Relaxed structures from a DFT study of Si(OEt)4 adsorbed on amorphous HfO2 with 6.7 OH per nm²

They can include metastable forms and reference structures, such as a clean host or a free molecule. Learned potentials proposed many of the starting structures, and made any amorphous part.

A slab (C8H34Hf28O67Si), relaxed in r2SCAN+rVV10 with the first 49 atoms held:
138
Lattice="11.0452 0 0 -0.3012 10.8186 0 0 0 37" pbc="T T F"
H 3.936 6.808 5
O 4.146 7.473 5.655
H 0.503 1.544 6.021
H 2.618 3.776 6.006
O 1.034 0.885 6.479
O 1.971 3.436 6.627
H 6.892 8.544 6.691
O 1.544 9.102 6.869
O 9.528 8.735 7.066
Hf 3.057 7.979 7.209
H 4.377 10.627 7.22
O 2.018 6.307 7.3
O 4.565 9.685 7.311
O 6.901 8.257 7.61
Hf -0.088 9.996 7.559
O 10.165 4.413 7.75
Hf 2.333 1.742 7.914
O 4.261 1.958 7.916
Hf 1.026 4.792 7.981
H 6.879 6.044 7.958
O 9.872 0.572 8.287
O 6.962 5.309 8.578
O 7.571 2.533 8.751
Hf 8.725 8.243 8.782
O 1.72 0.124 8.932
Hf 5.617 9.168 9.042
O 1.548 3.061 9.13
Hf 8.717 4.309 9.109
O 3.958 7.954 9.117
Hf 5.618 2.347 9.356
O 9.403 6.454 9.389
O 10.53 9.066 9.431
O 5.564 0.263 9.567
Hf 8.797 1.012 9.78
O 7.66 9.826 9.836
O 0.983 5.385 9.872
O 5.046 4.194 9.951
O 6.887 7.56 9.973
O 9.74 2.813 10.215
Hf 6.206 5.764 10.69
O 1.466 8.172 10.661
Hf 0.733 10.249 10.7
Hf -0.152 6.857 10.828
Hf 0.517 3.438 10.92
O 7.726 4.499 10.956
O 4.279 2.079 11.061
O 6.846 1.814 11.203
Hf 3.387 7.977 11.179
O 5.192 9.052 11.168
O 9.97 0.182 11.247
O 1.004 1.501 11.358
O 4.19 6.152 11.374
O 10.283 5.043 11.608
O 2.792 10.177 11.579
Hf 5.149 0.313 11.667
Hf 7.384 8.73 11.739
Hf 4.036 3.95 11.826
O 9.402 8.124 11.807
O 2.048 4.121 12.176
O 6.85 6.863 12.382
Hf 7.392 3.168 12.599
O 5.788 4.382 12.643
O 6.673 10.458 12.55
O 0.428 9.898 12.716
O 0.389 6.86 12.926
Hf 10.755 1.07 12.979
O -0.043 3.149 13.235
O 8.818 1.771 13.289
O 3.04 8.082 13.274
O 4.42 0.178 13.573
O 3.786 2.767 13.569
Hf 10.269 5.131 13.591
Hf 2.232 10.105 13.744
O 8.284 4.718 13.823
Hf 10.139 8.608 13.751
O 7.895 8.703 13.924
O 1.513 1.184 14.077
O 6.466 1.923 14.111
Hf 1.922 3.322 14.122
H 4.82 7.564 14.061
Hf 7.863 0.231 14.223
Hf 7.477 6.656 14.253
O 9.573 10.522 14.334
O 3.282 5.244 14.393
Hf 1.884 6.821 14.412
O 9.492 6.829 14.622
O 5.43 7.202 14.73
O 0.799 5.012 14.852
O 0.939 8.63 14.859
Hf 4.627 1.637 15.014
H 6.198 3.612 15.279
H 9.434 2.394 15.723
O 5.331 3.651 15.704
H 5.347 9.864 15.669
O 3.078 10.633 15.673
O 5.977 10.595 15.699
Hf 4.62 5.602 15.844
O 2.86 2.675 15.958
O 6.808 5.848 16.084
O 2.973 7.003 16.178
O 8.115 0.967 16.334
H 2.49 10.596 16.432
H 10.804 0.475 16.503
H 2.293 2.087 16.466
H 7.314 5.16 16.523
C 9.185 1.889 16.661
H 2.873 7.577 16.939
H 5.654 8.382 16.894
C 10.385 1.17 17.232
O 5.36 1.357 17.207
Si 6.823 0.473 17.361
H 8.795 2.62 17.367
H 0.099 1.912 17.502
H 4.282 3.001 17.761
O 4.382 5.493 17.823
C 5.801 8.625 17.953
H 10.107 0.628 18.136
O 6.517 9.837 18.108
H 3.795 9.386 18.207
C 4.817 2.197 18.255
H 5.007 4.998 18.355
H 6.429 7.832 18.364
H 3.06 0.983 18.571
O 7.46 1.313 18.663
H 4.029 7.677 18.696
C 4.475 8.674 18.684
H 5.648 2.617 18.822
C 3.883 1.414 19.147
H 4.395 0.601 19.663
H 4.627 8.99 19.718
H 3.452 2.082 19.896
C 7.323 1.005 20.036
H 8.653 10.428 20.133
H 6.562 0.232 20.188
H 9.415 1.288 20.474
C 8.639 0.534 20.618
H 6.985 1.911 20.556
H 8.539 0.345 21.69

A slab (C8H34Hf28O67Si), relaxed in r2SCAN+rVV10 with the first 49 atoms held:
138
Lattice="11.0452 0 0 -0.3012 10.8186 0 0 0 37" pbc="T T F"
H 3.936 6.808 5
O 4.146 7.473 5.655
H 0.503 1.544 6.021
H 2.618 3.776 6.006
O 1.034 0.885 6.479
O 1.971 3.436 6.627
H 6.892 8.544 6.691
O 1.544 9.102 6.869
O 9.528 8.735 7.066
Hf 3.057 7.979 7.209
H 4.377 10.627 7.22
O 2.018 6.307 7.3
O 4.565 9.685 7.311
O 6.901 8.257 7.61
Hf -0.088 9.996 7.559
O 10.165 4.413 7.75
Hf 2.333 1.742 7.914
O 4.261 1.958 7.916
Hf 1.026 4.792 7.981
H 6.879 6.044 7.958
O 9.872 0.572 8.287
O 6.962 5.309 8.578
O 7.571 2.533 8.751
Hf 8.725 8.243 8.782
O 1.72 0.124 8.932
Hf 5.617 9.168 9.042
O 1.548 3.061 9.13
Hf 8.717 4.309 9.109
O 3.958 7.954 9.117
Hf 5.618 2.347 9.356
O 9.403 6.454 9.389
O 10.53 9.066 9.431
O 5.564 0.263 9.567
Hf 8.797 1.012 9.78
O 7.66 9.826 9.836
O 0.983 5.385 9.872
O 5.046 4.194 9.951
O 6.887 7.56 9.973
O 9.74 2.813 10.215
Hf 6.206 5.764 10.69
O 1.466 8.172 10.661
Hf 0.733 10.249 10.7
Hf -0.152 6.857 10.828
Hf 0.517 3.438 10.92
O 7.726 4.499 10.956
O 4.279 2.079 11.061
O 6.846 1.814 11.203
Hf 3.387 7.977 11.179
O 5.192 9.052 11.168
O 9.971 0.159 11.245
O 0.989 1.479 11.34
O 4.171 6.111 11.33
O 2.797 10.163 11.545
Hf 5.175 0.301 11.644
O 10.296 5.039 11.587
Hf 4.019 4.002 11.756
O 9.398 8.087 11.797
Hf 7.375 8.717 11.764
O 2.085 3.874 12.169
O 6.721 6.892 12.469
O 6.689 10.466 12.544
Hf 7.47 3.116 12.608
O 5.761 4.232 12.607
O 0.452 9.893 12.724
O 0.389 6.865 12.922
Hf 10.785 1.057 12.975
O 8.853 1.715 13.233
O -0.08 3.156 13.219
O 3.011 8.105 13.25
O 4.389 0.195 13.51
Hf 10.225 5.156 13.569
Hf 10.152 8.583 13.748
Hf 2.243 10.082 13.748
O 8.279 4.696 13.781
H 5.786 4.827 13.929
O 7.943 8.754 13.863
O 3.195 5.19 14.036
O 1.55 1.224 14.081
O 6.56 1.879 14.121
Hf 7.935 0.158 14.229
Hf 1.856 3.321 14.169
O 3.879 2.849 14.338
Hf 7.403 6.671 14.363
Hf 1.931 6.797 14.387
O 9.651 10.508 14.366
O 9.446 6.823 14.632
O 0.73 5.044 14.832
O 5.881 5.262 14.851
O 0.975 8.606 14.875
Hf 4.926 1.303 15.1
H 9.403 2.81 15.113
O 6.115 10.58 15.629
O 3.093 10.653 15.7
Hf 4.185 4.639 15.818
O 6.575 7.601 15.936
H 6.009 9.638 15.864
C 9.319 2.644 16.182
O 2.959 6.443 16.184
O 8.612 1.37 16.306
O 2.322 3.592 16.27
H 8.623 8.742 16.317
H 7.586 3.898 16.384
H 2.478 10.7 16.437
H 6.008 7.07 16.52
H 10.317 2.521 16.608
O 5.04 2.773 16.634
H 1.664 4.209 16.614
H 9.131 4.706 16.687
C 8.57 3.779 16.841
H 3.181 6.912 16.992
H 0.528 0.446 17.12
H 9.985 9.513 17.151
H 5.686 2.668 17.344
C 9.01 9.037 17.292
O 4.933 5.524 17.489
H 9.81 7.108 17.719
Si 8.404 0.756 17.831
H 8.471 3.626 17.918
O 8.069 9.965 17.858
H 1.135 1.869 17.98
H 5.612 5.102 18.019
C 0.841 0.825 18.099
C 9.116 7.819 18.173
H 8.138 7.343 18.262
H 1.724 0.263 18.42
H 4.44 0.517 18.425
O 6.979 1.337 18.365
H 5.192 9.908 18.357
O 9.591 1.34 18.781
C 4.837 10.718 18.996
C 10.794 0.66 19.139
H 9.48 8.076 19.17
H 10.276 10.418 19.307
C 6.298 0.738 19.482
H 4.3 10.288 19.844
H 6.999 0.129 20.064
H 0.07 1.085 20.093
H 5.956 1.555 20.121

A slab (C8H34Hf28O67Si), relaxed in r2SCAN+rVV10 with the first 49 atoms held:
138
Lattice="11.0452 0 0 -0.3012 10.8186 0 0 0 37" pbc="T T F"
H 3.936 6.808 5
O 4.146 7.473 5.655
H 0.503 1.544 6.021
H 2.618 3.776 6.006
O 1.034 0.885 6.479
O 1.971 3.436 6.627
H 6.892 8.544 6.691
O 1.544 9.102 6.869
O 9.528 8.735 7.066
Hf 3.057 7.979 7.209
H 4.377 10.627 7.22
O 2.018 6.307 7.3
O 4.565 9.685 7.311
O 6.901 8.257 7.61
Hf -0.088 9.996 7.559
O 10.165 4.413 7.75
Hf 2.333 1.742 7.914
O 4.261 1.958 7.916
Hf 1.026 4.792 7.981
H 6.879 6.044 7.958
O 9.872 0.572 8.287
O 6.962 5.309 8.578
O 7.571 2.533 8.751
Hf 8.725 8.243 8.782
O 1.72 0.124 8.932
Hf 5.617 9.168 9.042
O 1.548 3.061 9.13
Hf 8.717 4.309 9.109
O 3.958 7.954 9.117
Hf 5.618 2.347 9.356
O 9.403 6.454 9.389
O 10.53 9.066 9.431
O 5.564 0.263 9.567
Hf 8.797 1.012 9.78
O 7.66 9.826 9.836
O 0.983 5.385 9.872
O 5.046 4.194 9.951
O 6.887 7.56 9.973
O 9.74 2.813 10.215
Hf 6.206 5.764 10.69
O 1.466 8.172 10.661
Hf 0.733 10.249 10.7
Hf -0.152 6.857 10.828
Hf 0.517 3.438 10.92
O 7.726 4.499 10.956
O 4.279 2.079 11.061
O 6.846 1.814 11.203
Hf 3.387 7.977 11.179
O 5.192 9.052 11.168
O 9.96 0.17 11.252
O 0.99 1.483 11.342
O 4.177 6.114 11.34
O 2.791 10.17 11.532
Hf 5.171 0.301 11.634
O 10.288 5.043 11.588
Hf 4.033 3.985 11.794
O 9.395 8.093 11.793
Hf 7.372 8.706 11.76
O 2.079 3.928 12.153
O 6.732 6.892 12.474
O 6.696 10.465 12.539
Hf 7.483 3.124 12.612
O 5.792 4.259 12.61
O 0.451 9.899 12.718
O 0.387 6.873 12.912
Hf 10.771 1.061 12.975
O -0.084 3.159 13.201
O 3.012 8.123 13.247
O 8.851 1.725 13.3
O 4.396 0.167 13.497
Hf 10.227 5.151 13.569
Hf 10.153 8.584 13.735
Hf 2.24 10.084 13.74
O 8.283 4.702 13.804
H 5.806 4.857 13.929
O 7.933 8.748 13.871
O 3.218 5.243 14.035
O 1.532 1.231 14.081
O 6.566 1.89 14.13
O 3.872 2.862 14.121
Hf 1.852 3.319 14.128
Hf 7.912 0.132 14.22
O 9.635 10.5 14.335
Hf 7.43 6.686 14.38
Hf 1.921 6.81 14.372
O 9.47 6.828 14.632
O 0.756 5.048 14.803
O 5.889 5.296 14.853
O 0.974 8.621 14.86
Hf 4.877 1.369 15.04
H 9.426 2.966 15.65
O 6.054 10.645 15.6
O 3.067 10.72 15.689
Hf 4.176 4.719 15.806
H 5.918 9.721 15.866
O 6.692 7.572 16.023
O 2.374 3.557 16.204
O 2.924 6.484 16.19
H 0.41 0.3 16.292
H 2.73 0.033 16.397
O 4.981 2.854 16.548
H 10.064 4.396 16.49
C 9.568 3.432 16.629
H 1.689 4.113 16.595
H 6.107 7.042 16.589
H 9.459 9.263 16.559
H 7.613 4.318 16.688
O 8.858 0.255 16.896
H 3.118 6.963 16.999
H 5.811 2.794 17.06
H 10.224 2.799 17.229
C 8.237 3.663 17.301
C 9.553 10.084 17.271
C -0.104 10.674 17.266
H 0.619 9.873 17.443
O 7.465 2.458 17.48
O 4.917 5.599 17.488
H 4.4 9.6 17.64
H 6.853 9.203 17.834
H 0.297 0.61 18.048
Si 8.035 1.047 18.069
H 5.512 5.101 18.053
H 8.375 4.129 18.283
H 9.303 9.687 18.261
O 6.716 0.276 18.597
H 4.76 8.178 18.637
C 4.842 9.267 18.581
C 6.297 9.663 18.657
O 9.111 1.321 19.263
H 4.276 9.708 19.404
H 6.739 9.319 19.601
H 7.79 2.456 20.407
C 8.711 1.871 20.523
H 9.503 2.558 20.832
H 7.692 0.125 21.258
H 9.422 0.182 21.647
C 8.515 0.779 21.55
H 8.28 1.212 22.525

A slab (H14Hf28O63), relaxed in r2SCAN+rVV10 with the first 49 atoms held:
105
Lattice="11.0452 0 0 -0.3012 10.8186 0 0 0 30" pbc="T T F"
H 3.936 6.808 5
O 4.146 7.473 5.655
H 0.503 1.544 6.021
H 2.618 3.776 6.006
O 1.034 0.885 6.479
O 1.971 3.436 6.627
H 6.892 8.544 6.691
O 1.544 9.102 6.869
O 9.528 8.735 7.066
Hf 3.057 7.979 7.209
H 4.377 10.627 7.22
O 2.018 6.307 7.3
O 4.565 9.685 7.311
O 6.901 8.257 7.61
Hf -0.088 9.996 7.559
O 10.165 4.413 7.75
Hf 2.333 1.742 7.914
O 4.261 1.958 7.916
Hf 1.026 4.792 7.981
H 6.879 6.044 7.958
O 9.872 0.572 8.287
O 6.962 5.309 8.578
O 7.571 2.533 8.751
Hf 8.725 8.243 8.782
O 1.72 0.124 8.932
Hf 5.617 9.168 9.042
O 1.548 3.061 9.13
Hf 8.717 4.309 9.109
O 3.958 7.954 9.117
Hf 5.618 2.347 9.356
O 9.403 6.454 9.389
O 10.53 9.066 9.431
O 5.564 0.263 9.567
Hf 8.797 1.012 9.78
O 7.66 9.826 9.836
O 0.983 5.385 9.872
O 5.046 4.194 9.951
O 6.887 7.56 9.973
O 9.74 2.813 10.215
Hf 6.206 5.764 10.69
O 1.466 8.172 10.661
Hf 0.733 10.249 10.7
Hf -0.152 6.857 10.828
Hf 0.517 3.438 10.92
O 7.726 4.499 10.956
O 4.279 2.079 11.061
O 6.846 1.814 11.203
Hf 3.387 7.977 11.179
O 5.192 9.052 11.168
O 9.95 0.184 11.266
O 0.983 1.496 11.36
O 4.187 6.151 11.368
O 10.288 5.042 11.617
O 2.776 10.181 11.577
Hf 5.146 0.321 11.654
Hf 7.395 8.71 11.736
Hf 4.038 3.956 11.831
O 9.408 8.122 11.82
O 2.047 4.099 12.181
O 6.857 6.848 12.382
O 6.697 10.46 12.509
Hf 7.409 3.179 12.587
O 5.791 4.387 12.65
O 0.417 9.899 12.732
O 0.402 6.854 12.931
Hf 10.741 1.062 13
O 8.815 1.78 13.32
O -0.042 3.143 13.253
O 3.053 8.078 13.272
O 3.789 2.716 13.541
O 4.448 0.107 13.556
Hf 10.291 5.13 13.602
O 8.302 4.72 13.818
Hf 10.13 8.616 13.772
Hf 2.238 10.103 13.761
O 7.864 8.691 13.923
O 6.453 1.934 14.004
O 1.529 1.176 14.061
Hf 1.927 3.288 14.132
H 4.851 7.594 14.143
Hf 7.787 0.239 14.174
O 3.341 5.195 14.324
Hf 7.47 6.636 14.259
Hf 1.912 6.822 14.405
O 9.522 10.522 14.372
O 9.493 6.831 14.63
O 0.848 5.012 14.848
O 5.449 7.149 14.767
O 0.958 8.608 14.857
Hf 4.63 1.599 14.963
H 6.269 3.439 15.4
O 3.058 10.764 15.691
O 6.367 0.205 15.754
O 5.401 3.469 15.828
Hf 4.624 5.475 15.796
O 2.868 2.644 15.971
O 6.79 5.75 16.079
O 3.049 6.948 16.158
H 5.78 10.203 16.171
H 2.675 0.236 16.303
H 7.314 5.063 16.5
H 3.045 3.282 16.679
H 2.841 7.282 17.032
O 4.004 5.019 17.647
H 4.537 4.415 18.17

The free adsorbate (C8H20O4Si), relaxed in r2SCAN+rVV10:
33
C8H20O4Si
Si -0.087 0.181 -0.252
C -2.717 2.231 0.398
C -2.489 1.301 -0.776
O -1.705 0.167 -0.4
H -1.772 2.642 0.756
H -3.195 1.696 1.22
H -3.364 3.06 0.103
H -1.997 1.829 -1.6
H -3.439 0.91 -1.147
C 1.558 -0.124 2.901
C 0.294 0.522 2.38
O 0.483 0.984 1.04
H 1.425 -0.437 3.939
H 1.808 -1 2.302
H 2.39 0.58 2.857
H -0.544 -0.183 2.423
H 0.025 1.394 2.983
C -1.176 -3.222 -0.261
C -0.098 -2.411 -0.944
O 0.369 -1.37 -0.081
H -0.8 -3.644 0.671
H -2.037 -2.591 -0.037
H -1.502 -4.041 -0.905
H 0.766 -3.036 -1.185
H -0.473 -1.986 -1.882
C 2.812 0.257 -1.917
C 1.839 1.398 -1.708
O 0.496 0.932 -1.568
H 2.524 -0.336 -2.787
H 3.819 0.645 -2.081
H 2.834 -0.4 -1.046
H 2.114 1.983 -0.825
H 1.842 2.068 -2.571
